Relaxed structures from a DFT study of Pd on Si's site in SiC (P63mc)

They can include metastable forms and reference structures, such as a clean host or a free molecule. Learned potentials proposed many of the starting structures, and made any amorphous part.

A periodic cell (C48PdSi47, charge -2, atomic moments summing to 1.3 μB), relaxed in r2SCAN:
96
Lattice="0 0 10.0772 9.2335 5.3309 0 0 10.6619 0" pbc="T T T"
Pd 0.004 0.003 0.034
C 1.542 2.674 1.886
C 4.614 2.665 1.884
C 0.001 5.332 1.885
C 3.077 5.336 1.889
C 6.149 5.33 1.888
C 1.54 7.999 1.889
C 4.619 7.998 1.885
C 7.698 7.997 1.885
C 3.086 10.661 1.888
C 6.157 10.659 1.889
C 7.69 13.322 1.89
C 0.003 0.002 2.116
Si 0.006 1.775 2.53
Si 3.071 1.775 2.51
Si 1.54 4.442 2.51
Si 4.614 4.443 2.512
Si 7.697 4.444 2.517
Si 3.076 7.111 2.512
Si 6.159 7.104 2.51
Si 1.539 9.78 2.531
Si 4.615 9.775 2.512
Si 7.694 9.771 2.511
Si 6.153 12.437 2.512
Si 9.23 12.444 2.513
C 3.071 1.773 4.41
C 1.536 4.449 4.407
C 4.606 4.436 4.407
C 7.671 4.43 4.434
C 3.082 7.105 4.409
C 6.157 7.105 4.41
C 9.231 7.127 4.436
C 1.556 9.763 4.437
C 4.623 9.768 4.408
C 7.694 9.778 4.408
C 6.146 12.434 4.407
C 9.231 12.442 4.413
Si 1.534 2.673 5.04
Si 4.609 2.661 5.038
Si -0.001 5.335 5.038
Si 3.075 5.331 5.036
Si 6.147 5.322 5.039
Si 9.231 5.329 5.038
Si 1.546 7.996 5.043
Si 4.621 7.993 5.038
Si 7.697 8.002 5.041
Si 3.084 10.654 5.041
Si 6.156 10.661 5.036
Si 7.682 13.327 5.04
C 0.003 0.002 6.935
C 1.54 2.682 6.912
C 4.613 2.663 6.925
C 3.077 5.331 6.92
C 6.14 5.324 6.912
C 1.546 7.987 6.917
C 4.617 7.994 6.925
C 7.69 8.008 6.915
C 3.093 10.654 6.913
C 6.156 10.661 6.921
C 9.232 10.665 6.925
C 7.682 13.317 6.913
Si 1.566 0.904 7.57
Si 0.001 3.551 7.557
Si 3.076 3.556 7.568
Si 6.155 3.553 7.556
Si 1.54 6.219 7.565
Si 4.614 6.218 7.568
Si 7.676 6.224 7.556
Si 3.076 8.887 7.559
Si 6.156 8.885 7.564
Si 4.618 11.547 7.569
Si 7.693 11.549 7.569
Si 9.228 14.198 7.558
C 1.757 1.016 9.376
C 0.004 3.553 9.449
C 7.508 6.307 9.377
C 9.215 14.008 9.379
C 6.152 14.213 9.447
C 3.098 3.593 9.456
C 1.547 6.2 9.455
C 4.591 6.225 9.457
C 3.079 8.889 9.452
C 6.142 8.901 9.454
C 4.659 11.548 9.457
C 7.686 11.524 9.459
Si 1.563 2.666 10.062
Si 4.617 2.666 10.065
Si 3.08 5.341 10.076
Si 6.154 5.333 10.068
Si 1.531 7.995 10.067
Si 4.612 7.997 10.068
Si 7.69 7.991 10.064
Si 3.088 10.684 10.063
Si 6.163 10.657 10.076
Si 9.232 10.658 10.068
Si 7.696 13.323 10.07

A periodic cell (C48PdSi47, atomic moments summing to 1.3 μB), relaxed in r2SCAN:
96
Lattice="0 0 10.0772 9.2335 5.3309 0 0 10.6619 0" pbc="T T T"
Si 1.554 2.695 0.001
Si 3.079 5.332 0.001
Si 6.123 5.331 0.004
Si 1.562 7.968 0.004
Si 7.681 8.03 0.003
Si 3.111 10.66 0
Si 6.157 10.663 0.001
Si 7.678 13.3 0.004
C 1.54 2.672 1.888
C 4.614 2.664 1.885
C -0.001 5.333 1.885
C 3.077 5.33 1.888
C 6.146 5.329 1.89
C 1.546 7.989 1.89
C 4.618 7.995 1.885
C 7.691 8.006 1.89
C 3.084 10.66 1.888
C 6.154 10.662 1.888
C 7.688 13.32 1.891
C 9.228 5.327 2.006
Si 3.076 1.776 2.516
Si 1.537 4.448 2.519
Si 4.609 4.439 2.519
Si 7.667 4.427 2.525
Si 3.083 7.102 2.52
Si 6.153 7.108 2.516
Si 9.23 7.134 2.522
Si 1.56 9.758 2.522
Si 4.62 9.77 2.519
Si 7.692 9.781 2.52
Si 6.149 12.434 2.519
Si 9.232 12.437 2.517
C 3.075 1.776 4.411
C 1.537 4.446 4.411
C 4.614 4.439 4.411
C 7.691 4.441 4.427
C 0.001 7.108 4.411
C 3.083 7.104 4.412
C 6.155 7.109 4.411
C 9.231 7.11 4.426
C 1.54 9.771 4.426
C 4.619 9.771 4.411
C 7.693 9.78 4.411
C 6.151 12.438 4.411
Si 1.542 2.671 5.035
Si 4.615 2.664 5.038
Si 0 5.333 5.039
Si 3.078 5.329 5.036
Si 6.149 5.332 5.036
Si 1.544 7.989 5.035
Si 4.618 7.996 5.039
Si 7.69 8.005 5.035
Si 3.084 10.662 5.035
Si 6.154 10.664 5.036
Si 7.692 13.321 5.036
Si 0 0 5.053
C 1.541 2.676 6.917
C 4.618 2.667 6.925
C 0.001 5.331 6.925
C 3.079 5.33 6.92
C 6.147 5.329 6.919
C 1.548 7.989 6.918
C 4.618 7.997 6.925
C 7.692 8.008 6.918
C 3.088 10.659 6.917
C 6.156 10.664 6.92
C 7.689 13.321 6.919
C 0.001 0.001 6.965
Si 1.568 0.905 7.548
Si 7.67 6.238 7.548
Si 0.005 8.855 7.549
Si 0.001 3.556 7.556
Si 3.083 3.559 7.558
Si 6.158 3.555 7.556
Si 1.544 6.213 7.558
Si 4.611 6.221 7.558
Si 3.081 8.885 7.556
Si 6.152 8.893 7.558
Si 7.694 11.546 7.558
Si 4.624 11.552 7.558
C 1.714 0.99 9.406
C 7.519 6.326 9.413
C 0.005 8.682 9.415
C 0.001 3.555 9.452
C 3.096 3.574 9.451
C 6.16 3.556 9.451
C 1.549 6.196 9.45
C 4.592 6.227 9.451
C 3.08 8.885 9.451
C 6.14 8.906 9.45
C 7.689 11.526 9.451
C 4.643 11.556 9.451
Pd 9.226 5.327 10.049
Si 4.619 2.667 10.073
Si 0.001 5.33 10.072
Si 4.617 7.997 10.072

A periodic cell (C48PdSi47, charge +2), relaxed in r2SCAN:
96
Lattice="0 0 10.0772 9.2335 5.3309 0 0 10.6619 0" pbc="T T T"
Si 1.536 2.717 0.017
Si 4.613 2.663 -0.001
Si 3.081 5.332 0
Si 6.112 5.307 0.013
Si 1.593 7.972 0.015
Si 7.7 8.054 0.014
Si 3.123 10.631 0.017
Si 6.159 10.663 0
Si 7.654 13.302 0.014
C 1.542 2.673 1.887
C 4.615 2.663 1.88
C 0.002 5.335 1.88
C 3.079 5.33 1.879
C 6.148 5.33 1.886
C 1.546 7.991 1.886
C 4.622 7.995 1.88
C 7.693 8.005 1.886
C 3.087 10.66 1.887
C 6.157 10.663 1.878
C 7.691 13.321 1.886
C 0.001 0 2.003
Si 0 1.829 2.53
Si 3.081 1.778 2.519
Si 4.605 4.436 2.519
Si 7.647 4.415 2.53
Si 1.54 4.455 2.519
Si 0.001 7.104 2.519
Si 3.089 7.1 2.519
Si 6.153 7.11 2.518
Si 1.584 9.748 2.529
Si 4.629 9.768 2.519
Si 7.694 9.787 2.519
Si 6.145 12.431 2.519
C 0 1.778 4.417
C 3.077 1.776 4.407
C 1.539 4.446 4.407
C 4.613 4.44 4.406
C 7.692 4.441 4.416
C 0 7.107 4.407
C 3.081 7.105 4.407
C 6.155 7.108 4.407
C 1.54 9.773 4.417
C 4.62 9.771 4.407
C 7.694 9.777 4.406
C 6.152 12.437 4.406
Si -0.001 -0.001 5.023
Si 1.546 2.673 5.024
Si 4.618 2.666 5.03
Si 0.001 5.33 5.03
Si 3.078 5.331 5.03
Si 6.145 5.333 5.024
Si 1.543 7.987 5.023
Si 4.617 7.997 5.03
Si 7.688 8.005 5.023
Si 3.088 10.664 5.024
Si 6.156 10.662 5.03
Si 7.692 13.316 5.024
C 1.539 2.673 6.915
C 4.616 2.664 6.917
C 0 5.332 6.917
C 3.077 5.33 6.916
C 6.147 5.328 6.914
C 9.231 5.33 6.93
C 1.547 7.991 6.912
C 4.618 7.995 6.917
C 7.694 8.006 6.912
C 3.084 10.658 6.914
C 6.155 10.662 6.916
C 7.688 13.322 6.914
Si 1.553 0.896 7.5
Si 0.001 3.561 7.541
Si 3.083 3.557 7.541
Si 6.152 3.551 7.54
Si 1.541 6.214 7.54
Si 4.61 6.221 7.542
Si 7.676 6.232 7.499
Si 0.003 8.864 7.499
Si 3.085 8.882 7.541
Si 6.152 8.89 7.541
Si 7.694 11.543 7.542
Si 4.622 11.552 7.541
C 0.003 3.564 9.44
C 3.081 3.552 9.438
C 1.541 6.215 9.437
C 4.608 6.224 9.439
C 7.58 6.293 9.404
C 0.008 8.753 9.405
C 3.089 8.881 9.44
C 6.152 8.889 9.437
C 7.696 11.54 9.439
C 1.634 11.603 9.411
C 4.616 11.552 9.438
C 6.153 14.213 9.441
Si 0.001 5.339 10.074
Pd 9.22 5.325 10.068
Si 4.625 7.992 10.074

A periodic cell (C48PdSi47, charge -4), relaxed in r2SCAN:
96
Lattice="0 0 10.0772 9.2335 5.3309 0 0 10.6619 0" pbc="T T T"
Si 3.078 5.341 0.001
Si 6.158 10.669 0.001
Pd 9.229 5.342 0.178
C 1.546 2.683 1.895
C 4.615 2.674 1.889
C 0.001 5.34 1.889
C 3.076 5.341 1.893
C 6.143 5.34 1.893
C 1.545 7.994 1.893
C 4.618 8.006 1.889
C 7.688 8.016 1.893
C 3.092 10.67 1.895
C 6.157 10.67 1.893
C 7.69 13.326 1.893
C 0.002 0.007 2.266
Si 3.068 1.78 2.514
Si 1.54 4.447 2.511
Si 4.615 4.454 2.512
Si 7.707 4.46 2.504
Si 3.073 7.117 2.511
Si 6.162 7.112 2.513
Si 9.231 7.098 2.502
Si 1.524 9.789 2.505
Si 4.617 9.785 2.512
Si 7.692 9.778 2.511
Si 6.157 12.447 2.511
Si 9.232 12.456 2.514
C 3.068 1.778 4.417
C 4.602 4.441 4.41
C 7.651 4.426 4.437
C 1.537 4.465 4.411
C 3.091 7.109 4.41
C 6.164 7.111 4.416
C 9.232 7.163 4.435
C 1.579 9.755 4.436
C 4.629 9.772 4.411
C 7.696 9.797 4.41
C 6.141 12.439 4.409
C 9.232 12.456 4.417
Si 0 0.008 4.988
Si 1.525 2.686 5.045
Si 4.606 2.667 5.043
Si 3.078 5.339 5.042
Si 6.15 5.321 5.046
Si 0.001 5.352 5.043
Si 1.557 8.008 5.047
Si 4.628 7.997 5.043
Si 7.708 8.017 5.046
Si 3.083 10.65 5.046
Si 6.157 10.67 5.041
Si 7.676 13.341 5.047
C 0 0.008 6.895
C 1.539 2.692 6.913
C 4.61 2.668 6.931
C 0 5.348 6.93
C 3.079 5.339 6.928
C 6.14 5.331 6.913
C 1.556 7.994 6.914
C 4.625 8 6.93
C 7.694 8.025 6.912
C 3.094 10.659 6.913
C 6.157 10.67 6.927
C 7.679 13.326 6.914
Si 1.548 0.901 7.57
Si 0.001 3.561 7.561
Si 3.071 3.559 7.581
Si 6.157 3.564 7.561
Si 1.541 6.235 7.581
Si 4.624 6.224 7.582
Si 7.689 6.233 7.566
Si 0.002 8.884 7.567
Si 3.078 8.893 7.563
Si 6.164 8.89 7.581
Si 4.612 11.552 7.581
Si 7.695 11.566 7.582
C 7.503 6.34 9.346
C 0.001 8.673 9.348
C 1.735 1.009 9.351
C 0.001 3.568 9.45
C 3.088 3.588 9.467
C 6.151 3.561 9.451
C 1.555 6.205 9.467
C 4.591 6.228 9.467
C 3.085 8.891 9.452
C 6.145 8.918 9.467
C 7.683 11.538 9.467
C 4.646 11.554 9.467
Si 1.532 2.635 10.068
Si 4.614 2.672 10.068
Si 0 5.338 10.068
Si 6.195 5.353 10.066
Si 1.51 8.029 10.065
Si 4.617 8.006 10.068
Si 7.703 7.965 10.066
Si 3.043 10.684 10.067
Si 7.725 13.364 10.066

A periodic cell (C48PdSi47, charge -3, atomic moments summing to 0.7 μB), relaxed in r2SCAN:
96
Lattice="0 0 10.0772 9.2335 5.3309 0 0 10.6619 0" pbc="T T T"
Pd 9.208 5.334 0.076
C 1.538 2.673 1.881
C 4.613 2.664 1.882
C 3.076 5.332 1.888
C 6.147 5.332 1.883
C 1.545 7.989 1.889
C 4.615 7.997 1.882
C 7.691 8.001 1.879
C 3.085 10.662 1.885
C 6.154 10.661 1.887
C 9.232 10.665 1.88
C 7.687 13.317 1.888
C 0.012 10.645 2.15
Si 0 1.762 2.51
Si 3.067 1.772 2.505
Si 1.536 4.441 2.505
Si 4.615 4.444 2.506
Si 3.073 7.106 2.509
Si 6.157 7.104 2.505
Si 1.533 9.774 2.514
Si 4.612 9.777 2.506
Si 7.693 9.771 2.504
Si 6.154 12.438 2.509
Si 9.232 12.446 2.508
Si 7.704 15.106 2.504
C 3.068 1.775 4.408
C 4.604 4.436 4.403
C 7.665 4.428 4.428
C 1.534 4.454 4.403
C 3.084 7.104 4.407
C 6.158 7.105 4.407
C 9.229 7.132 4.426
C 1.565 9.758 4.432
C 4.622 9.768 4.405
C 7.693 9.785 4.401
C 6.142 12.434 4.406
C 9.231 12.447 4.409
Si 1.528 2.676 5.035
Si 4.606 2.662 5.037
Si 3.076 5.332 5.034
Si 6.148 5.32 5.038
Si 1.548 8.001 5.041
Si 4.623 7.993 5.036
Si 7.699 8.008 5.035
Si -0.001 10.658 5.025
Si 3.08 10.652 5.04
Si 6.153 10.662 5.035
Si 9.23 10.673 5.035
Si 7.68 13.331 5.039
C 1.534 2.687 6.905
C 4.609 2.666 6.924
C 3.075 5.335 6.919
C 6.137 5.326 6.905
C 9.23 5.336 6.919
C 1.547 7.989 6.914
C 4.619 7.997 6.922
C 7.691 8.019 6.901
C 3.09 10.659 6.91
C 6.153 10.665 6.919
C 9.23 10.672 6.921
C 7.681 13.322 6.912
Si 1.552 0.907 7.568
Si 3.071 3.559 7.569
Si 6.155 3.559 7.556
Si 1.539 6.225 7.57
Si 4.618 6.221 7.572
Si 7.673 6.238 7.561
Si 3.074 8.89 7.558
Si 6.157 8.888 7.569
Si 9.23 8.889 7.551
Si 4.611 11.55 7.572
Si 7.69 11.556 7.57
Si 9.23 14.207 7.57
C 7.474 6.354 9.337
C 1.739 1.019 9.362
C 6.149 3.556 9.445
C 3.078 8.889 9.447
C 9.23 8.897 9.442
C 9.228 13.997 9.383
C 3.09 3.59 9.457
C 1.55 6.198 9.457
C 4.583 6.225 9.46
C 6.133 8.921 9.457
C 7.679 11.532 9.457
C 4.645 11.555 9.457
Si 7.684 7.985 10.048
Si 1.543 2.657 10.052
Si 4.612 2.67 10.061
Si 3.076 5.339 10.072
Si 6.177 5.348 10.055
Si 1.521 8.007 10.067
Si 4.611 8.001 10.062
Si 3.055 10.682 10.058
Si 6.153 10.668 10.072
Si 9.23 10.666 10.061
Si 7.706 13.34 10.066

A periodic cell (C48PdSi47, charge -1, atomic moments summing to 1.9 μB), relaxed in r2SCAN:
96
Lattice="0 0 10.0772 9.2335 5.3309 0 0 10.6619 0" pbc="T T T"
Pd 9.229 5.329 0.048
C 1.537 2.669 1.887
C 4.616 2.665 1.884
C 0 5.332 1.884
C 3.078 5.332 1.887
C 6.153 5.329 1.889
C 1.542 7.997 1.888
C 4.618 7.996 1.884
C 7.696 7.999 1.888
C 3.079 10.659 1.887
C 6.156 10.662 1.887
C 7.692 13.326 1.889
C 9.232 5.33 2.116
Si -0.001 1.783 2.541
Si 3.073 1.775 2.512
Si 1.539 4.443 2.514
Si 4.614 4.442 2.514
Si 7.685 4.437 2.542
Si -0.001 7.111 2.514
Si 3.078 7.107 2.514
Si 6.157 7.106 2.514
Si 1.544 9.77 2.541
Si 4.617 9.773 2.513
Si 7.693 9.774 2.514
Si 6.153 12.437 2.514
C 3.074 1.775 4.409
C 1.538 4.449 4.407
C 4.611 4.439 4.407
C 7.676 4.432 4.441
C -0.001 7.111 4.411
C 3.083 7.105 4.408
C 6.157 7.106 4.411
C 9.232 7.127 4.439
C 1.555 9.763 4.439
C 4.622 9.77 4.407
C 7.694 9.78 4.408
C 6.149 12.436 4.407
Si -0.001 0 5.037
Si 1.538 2.674 5.038
Si 4.613 2.664 5.035
Si 0 5.335 5.036
Si 3.078 5.331 5.034
Si 6.148 5.327 5.041
Si 1.547 7.992 5.04
Si 4.62 7.995 5.036
Si 7.695 8.006 5.04
Si 3.085 10.657 5.038
Si 6.156 10.662 5.034
Si 7.687 13.323 5.041
C 0 0 6.936
C 1.543 2.68 6.914
C 4.617 2.666 6.923
C 0 5.332 6.924
C 3.078 5.331 6.919
C 6.142 5.329 6.916
C 1.55 7.986 6.915
C 4.617 7.996 6.924
C 7.691 8.011 6.915
C 3.092 10.658 6.914
C 6.155 10.663 6.919
C 7.686 13.317 6.917
Si 1.558 0.899 7.544
Si 7.678 6.231 7.545
Si 0.002 8.865 7.546
Si 0.001 3.553 7.555
Si 3.081 3.557 7.56
Si 6.159 3.556 7.554
Si 1.542 6.217 7.56
Si 4.613 6.221 7.561
Si 3.078 8.886 7.555
Si 6.155 8.889 7.56
Si 7.694 11.547 7.561
Si 4.621 11.551 7.56
C 1.701 0.982 9.381
C 0.002 3.554 9.45
C 6.16 3.556 9.45
C 7.529 6.318 9.381
C 0.003 8.693 9.381
C 3.079 8.887 9.449
C 3.095 3.573 9.452
C 1.548 6.196 9.452
C 4.593 6.226 9.453
C 6.14 8.905 9.452
C 7.688 11.527 9.453
C 4.641 11.556 9.452
Si 1.552 2.676 10.071
Si 4.62 2.668 10.07
Si 0 5.327 10.07
Si 3.079 5.333 10.076
Si 6.142 5.337 10.072
Si 1.546 7.981 10.072
Si 4.613 7.999 10.07
Si 7.684 8.01 10.072
Si 3.093 10.668 10.07
Si 6.157 10.662 10.076
Si 7.693 13.313 10.072

A periodic cell (C48PdSi47, charge +1, atomic moments summing to 0.6 μB), relaxed in r2SCAN:
96
Lattice="0 0 10.0772 9.2335 5.3309 0 0 10.6619 0" pbc="T T T"
Si 1.56 2.712 0.011
Si 4.613 2.664 0.001
Si 3.081 5.342 0.005
Si 6.113 5.309 0.015
Si 1.57 7.984 0.015
Si 4.62 7.993 0.001
Si 7.701 8.03 0.015
Si 3.126 10.656 0.011
Si 6.165 10.656 0.005
Si 9.232 10.666 0.001
Si 7.654 13.296 0.016
C 1.543 2.677 1.891
C 4.612 2.663 1.886
C 0.001 5.336 1.887
C 3.077 5.333 1.888
C 6.146 5.327 1.893
C 1.545 7.994 1.892
C 4.622 7.994 1.887
C 7.696 8.003 1.892
C 3.089 10.66 1.891
C 6.157 10.66 1.888
C 7.686 13.32 1.894
C 9.23 5.328 2.001
Si 0.004 1.814 2.528
Si 3.077 1.777 2.52
Si 4.606 4.437 2.524
Si 7.661 4.422 2.531
Si 1.538 4.453 2.523
Si 3.086 7.103 2.524
Si 6.155 7.106 2.521
Si 1.573 9.757 2.529
Si 4.625 9.768 2.524
Si 7.694 9.783 2.524
Si 6.145 12.432 2.524
Si 9.231 12.439 2.522
C 0 1.779 4.423
C 3.075 1.776 4.41
C 1.536 4.447 4.412
C 4.61 4.438 4.413
C 7.69 4.44 4.428
C 3.08 7.106 4.414
C 6.154 7.107 4.413
C 1.54 9.773 4.424
C 4.619 9.77 4.412
C 7.694 9.777 4.413
C 6.148 12.436 4.413
C 9.231 12.439 4.413
Si 0.001 0.001 5.04
Si 1.544 2.673 5.031
Si 4.612 2.663 5.039
Si -0.001 5.332 5.039
Si 3.076 5.331 5.037
Si 6.144 5.331 5.032
Si 1.541 7.989 5.032
Si 4.616 7.996 5.039
Si 7.689 8.002 5.032
Si 3.087 10.663 5.032
Si 6.154 10.661 5.037
Si 7.688 13.318 5.032
C 1.54 2.678 6.916
C 4.615 2.665 6.926
C 3.076 5.333 6.922
C 6.144 5.326 6.918
C 1.541 7.993 6.921
C 4.614 7.997 6.926
C 7.692 8.001 6.92
C 3.087 10.658 6.917
C 6.156 10.66 6.922
C 9.232 10.66 6.926
C 7.683 13.32 6.918
C 0.003 0.002 6.954
Si 1.569 0.907 7.531
Si 1.539 6.216 7.549
Si 7.671 6.225 7.524
Si 6.152 8.887 7.55
Si 9.226 14.193 7.526
Si 0.002 3.555 7.551
Si 3.082 3.561 7.552
Si 6.151 3.551 7.552
Si 4.609 6.222 7.552
Si 3.078 8.886 7.552
Si 7.692 11.543 7.553
Si 4.623 11.55 7.552
C 1.713 0.994 9.407
C 0.007 3.558 9.45
C 3.091 3.579 9.447
C 1.537 6.219 9.445
C 4.603 6.227 9.448
C 7.554 6.27 9.417
C 3.083 8.889 9.45
C 6.153 8.883 9.445
C 4.641 11.549 9.447
C 7.691 11.531 9.448
C 9.203 14.065 9.418
C 6.149 14.21 9.448
Pd 0.019 10.671 10.046

A periodic cell (C48PdSi47, charge -2, atomic moments summing to 1.3 μB), relaxed in r2SCAN:
96
Lattice="0 0 10.0772 9.2335 5.3309 0 0 10.6619 0" pbc="T T T"
Si 1.538 2.665 0.019
Si 4.62 2.671 0.008
Si 3.085 5.33 0.008
Si 6.163 5.334 0.002
Si 1.531 7.988 0.001
Si 4.612 8.005 0.001
Si 9.232 10.649 0.005
Si 3.066 10.667 0.005
Si 6.145 10.658 0
Si 7.7 13.318 0.002
C 1.704 2.76 1.841
C 7.509 8.08 1.788
C 9.214 15.791 1.79
C 6.153 5.328 1.887
C 3.091 5.351 1.891
C 1.54 7.969 1.888
C 4.583 8.005 1.886
C 3.067 10.666 1.89
C 6.132 10.675 1.887
C 9.232 10.65 1.89
C 4.64 13.328 1.891
C 7.684 13.292 1.888
Si 3.08 1.791 2.525
Si 1.553 4.436 2.525
Si 4.617 4.443 2.513
Si 3.074 7.11 2.513
Si 6.146 7.118 2.501
Pd 9.214 7.098 2.527
Si 1.517 9.767 2.507
Si 4.602 9.776 2.511
Si 7.678 9.756 2.506
Si 6.154 12.433 2.513
Si 9.228 12.425 2.511
Si 7.699 15.09 2.502
C 3.085 1.784 4.423
C 1.548 4.445 4.423
C 4.621 4.445 4.412
C 0.002 7.103 4.411
C 3.082 7.11 4.41
C 6.162 7.114 4.407
C 1.536 9.772 4.41
C 4.613 9.778 4.41
C 7.691 9.771 4.409
C 6.16 12.442 4.41
C 7.704 15.108 4.408
C 0.029 1.794 4.656
Si 4.62 2.667 5.035
Si 0.002 5.32 5.031
Si 3.081 5.333 5.035
Si 6.169 5.338 5.025
Si 1.542 7.999 5.027
Si 4.623 7.998 5.026
Si 3.071 10.669 5.032
Si 6.159 10.664 5.026
Si 7.699 13.332 5.027
Si 0.011 0.025 5.058
Si 1.54 2.666 5.076
Si 7.721 7.994 5.056
C -0.001 5.327 6.923
C 3.087 5.335 6.924
C 6.158 5.333 6.917
C 1.542 7.987 6.916
C 4.61 7.999 6.915
C 3.077 10.663 6.924
C 6.151 10.669 6.915
C 4.628 13.333 6.924
C 7.696 13.322 6.916
C 1.571 2.683 6.97
C 7.673 8.01 6.954
C 0.003 10.638 6.955
Si 1.54 0.893 7.569
Si 0.004 3.549 7.568
Si 3.097 3.563 7.574
Si 1.542 6.213 7.555
Si 4.622 6.225 7.555
Si 7.698 6.221 7.559
Si 0.004 8.867 7.558
Si 3.073 8.886 7.554
Si 6.14 8.896 7.556
Si 7.694 11.546 7.553
Si 4.615 11.556 7.556
Si 6.166 14.219 7.556
C 3.1 3.566 9.448
C 4.622 6.226 9.45
C 7.689 6.215 9.439
C 0.001 8.853 9.424
C 3.068 8.886 9.449
C 6.129 8.901 9.422
C 7.691 11.541 9.449
C 1.536 0.886 9.455
C 1.542 6.21 9.45
C 9.23 8.884 9.454
C 4.61 11.557 9.451
C 6.165 14.216 9.451
Si 7.678 7.994 10.072
Si 9.223 15.979 10.073

A periodic cell (C48PdSi47, atomic moments summing to 1.3 μB), relaxed in r2SCAN:
96
Lattice="0 0 10.0772 9.2335 5.3309 0 0 10.6619 0" pbc="T T T"
Si 3.072 10.667 0.002
Si 7.692 13.32 0.001
C 1.687 2.774 1.829
C 7.554 8.053 1.799
C 9.192 15.839 1.836
C 0.003 5.331 1.888
C 6.148 5.325 1.887
C 3.09 5.356 1.885
C 1.533 7.99 1.886
C 4.597 8.007 1.884
C 3.068 10.67 1.891
C 6.142 10.661 1.882
C 4.633 13.328 1.884
C 7.685 13.303 1.887
Si 4.612 4.444 2.518
Si 1.556 4.473 2.525
Si 3.077 7.116 2.521
Si 6.128 7.096 2.518
Pd 9.229 7.112 2.506
Si 1.544 9.763 2.533
Si 4.607 9.774 2.518
Si 7.693 9.789 2.518
Si 3.099 12.447 2.527
Si 6.156 12.431 2.521
Si 9.226 12.435 2.52
Si 7.664 15.076 2.531
C 1.545 4.443 4.417
C 4.618 4.44 4.412
C 0.001 7.103 4.414
C 3.079 7.108 4.412
C 6.155 7.106 4.41
C 1.538 9.768 4.42
C 4.614 9.773 4.412
C 7.697 9.765 4.41
C 3.086 12.44 4.417
C 6.159 12.433 4.411
C 7.693 15.095 4.42
C 0.019 1.761 4.601
Si 0.004 5.325 5.038
Si 3.083 5.332 5.037
Si 6.157 5.328 5.038
Si 1.541 7.991 5.038
Si 4.615 7.997 5.035
Si 3.077 10.664 5.042
Si 6.156 10.659 5.033
Si 4.624 13.326 5.037
Si 7.696 13.32 5.04
Si 1.56 2.67 5.062
Si 7.689 7.992 5.055
Si 0.001 10.642 5.067
C 1.555 2.674 6.949
C 0.001 5.328 6.924
C 3.083 5.335 6.922
C 6.155 5.33 6.923
C 1.54 7.99 6.925
C 4.612 7.997 6.92
C 7.687 8 6.944
C 3.077 10.663 6.928
C 6.155 10.663 6.919
C 4.626 13.327 6.922
C 7.696 13.319 6.926
C 0.001 10.644 6.953
Si 1.541 0.89 7.564
Si 0.006 3.555 7.557
Si 3.095 3.562 7.556
Si 1.543 6.216 7.555
Si 4.62 6.223 7.555
Si 7.693 6.214 7.555
Si 0.002 8.87 7.56
Si 3.075 8.886 7.556
Si 6.144 8.891 7.55
Si 7.695 11.545 7.556
Si 4.618 11.552 7.555
Si 6.162 14.214 7.556
C 0.001 3.557 9.448
C 3.1 3.568 9.438
C 4.62 6.227 9.45
C 7.689 6.219 9.444
C 6.137 8.896 9.432
C 9.232 14.198 9.446
C 1.536 0.894 9.459
C 1.54 6.217 9.451
C 3.071 8.89 9.452
C 7.694 11.545 9.45
C 4.613 11.555 9.451
C 6.163 14.217 9.451
Si 7.683 8.002 10.034
Si 1.551 2.682 10.058
Si 4.621 2.669 10.074
Si 0 5.329 10.076
Si 3.083 5.337 10.075
Si 6.153 5.331 10.075
Si 9.224 5.325 10.051
Si 1.537 7.993 10.075
Si 4.609 8.002 10.073
Si 6.15 10.663 10.07

A periodic cell (C48PdSi47, charge +2), relaxed in r2SCAN:
96
Lattice="0 0 10.0772 9.2335 5.3309 0 0 10.6619 0" pbc="T T T"
Si 6.148 5.335 0
C 1.635 2.728 1.85
C 7.573 8.08 1.841
C 0.005 10.533 1.842
C 4.617 2.676 1.886
C 0.001 5.345 1.89
C 3.083 5.338 1.886
C 6.151 5.337 1.894
C 1.538 7.996 1.885
C 4.602 8.01 1.886
C 3.085 10.667 1.89
C 6.146 10.675 1.884
C 7.693 13.321 1.887
Si 4.612 4.447 2.534
Si 7.653 4.422 2.544
Si 1.537 4.5 2.547
Si 3.078 7.116 2.534
Si 6.11 7.095 2.543
Pd 9.219 7.111 2.502
Si 1.587 9.755 2.544
Si 4.622 9.776 2.53
Si 7.694 9.837 2.544
Si 3.12 12.418 2.547
Si 6.157 12.447 2.534
Si 9.232 12.452 2.53
C 3.086 1.783 4.424
C 7.69 4.444 4.422
C 1.541 4.459 4.424
C 4.616 4.45 4.421
C 0.001 7.117 4.419
C 3.077 7.116 4.419
C 6.147 7.115 4.423
C 1.546 9.775 4.422
C 4.618 9.781 4.419
C 7.693 9.791 4.423
C 6.156 12.448 4.419
C 0.001 1.786 4.538
Si 3.086 5.346 5.05
Si 1.541 7.996 5.049
Si 4.608 8.008 5.049
Si 6.149 10.677 5.048
Si 7.694 13.326 5.05
Si 1.583 2.699 5.055
Si 4.627 2.677 5.05
Si 0.001 5.348 5.054
Si 6.15 5.336 5.054
Si 7.652 8.031 5.054
Si 0.002 10.62 5.054
Si 3.086 10.666 5.054
C 0.002 0.009 6.936
C 1.539 2.674 6.937
C 4.62 2.674 6.933
C 0.001 5.342 6.933
C 3.079 5.341 6.932
C 6.154 5.338 6.933
C 1.541 8.003 6.932
C 4.614 8.004 6.932
C 7.696 8.005 6.937
C 3.081 10.669 6.932
C 6.155 10.673 6.931
C 7.693 13.334 6.932
Si 0.002 3.572 7.552
Si 3.09 3.569 7.553
Si 6.157 3.562 7.563
Si 1.542 6.229 7.561
Si 4.617 6.229 7.562
Si 7.688 6.223 7.552
Si 0.001 8.881 7.55
Si 3.079 8.893 7.561
Si 6.146 8.9 7.551
Si 1.549 11.554 7.551
Si 4.619 11.56 7.561
Si 7.695 11.559 7.561
C 1.544 0.893 9.449
C 0.001 3.566 9.45
C 0 8.879 9.45
C 3.087 3.567 9.455
C 6.157 3.563 9.458
C 1.539 6.227 9.456
C 4.618 6.229 9.457
C 7.692 6.225 9.451
C 3.077 8.896 9.455
C 6.144 8.899 9.45
C 4.617 11.56 9.455
C 7.697 11.556 9.456
Si 0.002 0.003 10.02
Si 1.538 2.672 10.022
Si 7.691 8.008 10.021
Si 4.621 2.67 10.075
Si 0.001 5.346 10.075
Si 3.076 5.345 10.074
Si 1.545 8.002 10.073
Si 4.609 8.003 10.075
Si 3.086 10.667 10.075
Si 6.156 10.677 10.072
Si 7.689 13.331 10.075
